Relaxed surfaces of Hf2Zr2O (P4/mmm)

Miller indices refer to the conventional cell with roughly a = 4.6 Å, c = 4.4 Å. A slab's termination, or an adsorbate's site, needn't be the most stable one. Unless it was free, the lattice is the bulk crystal's, which may come from another functional.

A (111) slab (16 Hf, 8 O and 16 Zr atoms), relaxed in r2SCAN:
40
Lattice="6.3662 0 0 0.1723 11.1244 0 0 0 25.4394" pbc="T T F"
O 4.792 0.915 7.896
Hf 3.194 1.839 8.736
Zr 0.064 1.867 8.78
Zr 1.63 4.578 8.81
Zr 4.945 10.152 8.832
Hf 4.913 4.678 8.909
Hf 0.144 7.422 8.867
Zr 3.351 7.463 8.872
Hf 1.81 10.091 8.965
O 1.716 2.716 10.085
O 4.997 8.312 10.156
Hf 1.804 6.424 11.296
Zr 1.716 0.851 11.397
Hf 0.16 3.643 11.393
Zr 3.355 3.646 11.368
Zr 4.983 6.435 11.426
Hf 3.428 9.212 11.441
Hf 4.909 0.858 11.455
Zr 0.247 9.216 11.453
O 4.983 4.547 12.693
O 1.9 10.116 12.747
Hf 1.801 2.681 13.984
Zr 4.995 2.689 14.042
Zr 0.27 5.448 13.986
Hf 3.455 5.452 13.999
Zr 1.901 8.229 14.013
Hf 0.357 11.02 14.046
Hf 5.079 8.24 14.143
Zr 3.528 11.018 14.071
O 1.887 6.352 15.283
O 4.995 0.824 15.354
Hf 5.073 4.573 16.475
Hf 1.97 9.986 16.53
Zr 1.938 4.512 16.607
Hf 0.373 7.242 16.572
Zr 3.532 7.201 16.567
Zr 5.253 10.086 16.629
Zr 0.281 1.672 16.659
Hf 3.517 1.7 16.704
O 1.918 2.624 17.544

A (111) slab with S added as an adsorbate (16 Hf, 8 O, 1 S and 16 Zr atoms), relaxed in r2SCAN with the first 21 atoms held:
41
Lattice="6.3662 0 0 0.1723 11.1244 0 0 0 25.4394" pbc="T T F"
O 4.792 0.915 6.646
Hf 3.194 1.839 7.486
Zr 0.064 1.867 7.53
Zr 1.63 4.578 7.56
Hf 0.144 7.422 7.617
Zr 3.351 7.463 7.622
Zr 4.945 10.152 7.582
Hf 4.913 4.678 7.659
Hf 1.81 10.091 7.715
O 1.716 2.716 8.835
O 4.997 8.312 8.906
Hf 1.804 6.424 10.046
Zr 1.716 0.851 10.147
Hf 0.16 3.643 10.143
Zr 3.355 3.646 10.118
Hf 4.909 0.858 10.205
Zr 4.983 6.435 10.176
Zr 0.247 9.216 10.203
Hf 3.428 9.212 10.191
O 4.983 4.547 11.443
O 1.9 10.116 11.497
Hf 1.798 2.682 12.732
Zr 0.258 5.448 12.74
Hf 3.44 5.447 12.729
Zr 4.989 2.689 12.767
Zr 1.892 8.233 12.776
Hf 0.37 11.018 12.814
Zr 3.535 11.029 12.802
Hf 5.085 8.246 12.964
O 1.885 6.336 14.022
O 4.99 0.839 14.088
Hf 5.059 4.574 15.21
Zr 3.52 7.182 15.274
Hf 2.021 10.007 15.327
Zr 0.243 1.743 15.387
Hf 3.477 1.744 15.424
Zr 1.923 4.492 15.367
Hf 0.416 7.198 15.371
Zr 5.192 10.195 15.444
O 1.886 2.62 16.336
S 0.419 9.027 17.052

A (111) slab with S added as an adsorbate (16 Hf, 8 O, 1 S and 16 Zr atoms), relaxed in r2SCAN with the first 21 atoms held:
41
Lattice="6.3662 0 0 0.1723 11.1244 0 0 0 25.4394" pbc="T T F"
O 4.792 0.915 6.646
Hf 3.194 1.839 7.486
Zr 0.064 1.867 7.53
Zr 1.63 4.578 7.56
Hf 0.144 7.422 7.617
Zr 3.351 7.463 7.622
Zr 4.945 10.152 7.582
Hf 4.913 4.678 7.659
Hf 1.81 10.091 7.715
O 1.716 2.716 8.835
O 4.997 8.312 8.906
Hf 1.804 6.424 10.046
Zr 1.716 0.851 10.147
Hf 0.16 3.643 10.143
Zr 3.355 3.646 10.118
Hf 4.909 0.858 10.205
Zr 4.983 6.435 10.176
Zr 0.247 9.216 10.203
Hf 3.428 9.212 10.191
O 4.983 4.547 11.443
O 1.9 10.116 11.497
Hf 1.803 2.685 12.73
Zr 5.002 2.677 12.77
Hf 3.455 5.443 12.767
Zr 0.262 5.452 12.758
Zr 1.896 8.241 12.795
Hf 0.368 11.028 12.795
Zr 3.54 11.019 12.807
Hf 5.077 8.238 12.92
O 5.009 0.815 14.101
O 1.889 6.355 14.058
Hf 5.094 4.528 15.186
Hf 2.003 10.026 15.216
Zr 0.282 1.674 15.405
Hf 3.535 1.69 15.441
Zr 1.939 4.523 15.382
Hf 0.408 7.231 15.436
Zr 3.533 7.192 15.4
Zr 5.27 10.096 15.448
O 1.934 2.621 16.268
S 5.172 8.161 17.136

A (111) slab with S added as an adsorbate (16 Hf, 8 O, 1 S and 16 Zr atoms), relaxed in r2SCAN with the first 21 atoms held:
41
Lattice="6.3662 0 0 0.1723 11.1244 0 0 0 25.4394" pbc="T T F"
O 4.792 0.915 6.646
Hf 3.194 1.839 7.486
Zr 0.064 1.867 7.53
Zr 1.63 4.578 7.56
Hf 0.144 7.422 7.617
Zr 3.351 7.463 7.622
Zr 4.945 10.152 7.582
Hf 4.913 4.678 7.659
Hf 1.81 10.091 7.715
O 1.716 2.716 8.835
O 4.997 8.312 8.906
Hf 1.804 6.424 10.046
Zr 1.716 0.851 10.147
Hf 0.16 3.643 10.143
Zr 3.355 3.646 10.118
Hf 4.909 0.858 10.205
Zr 4.983 6.435 10.176
Zr 0.247 9.216 10.203
Hf 3.428 9.212 10.191
O 4.983 4.547 11.443
O 1.9 10.116 11.497
Hf 1.8 2.685 12.729
Zr 0.289 5.443 12.706
Zr 4.998 2.686 12.763
Hf 3.471 5.449 12.765
Zr 1.912 8.231 12.763
Hf 0.348 11.017 12.798
Zr 3.508 11.027 12.826
Hf 5.071 8.245 12.937
O 1.901 6.345 14.023
O 4.997 0.832 14.09
Hf 5.09 4.565 15.222
Hf 0.33 7.219 15.218
Zr 0.281 1.719 15.384
Hf 3.513 1.775 15.41
Zr 1.9 4.495 15.353
Zr 3.438 7.2 15.41
Hf 1.931 9.992 15.359
Zr 5.166 10.183 15.449
O 1.932 2.622 16.335
S 3.569 9.105 17.079
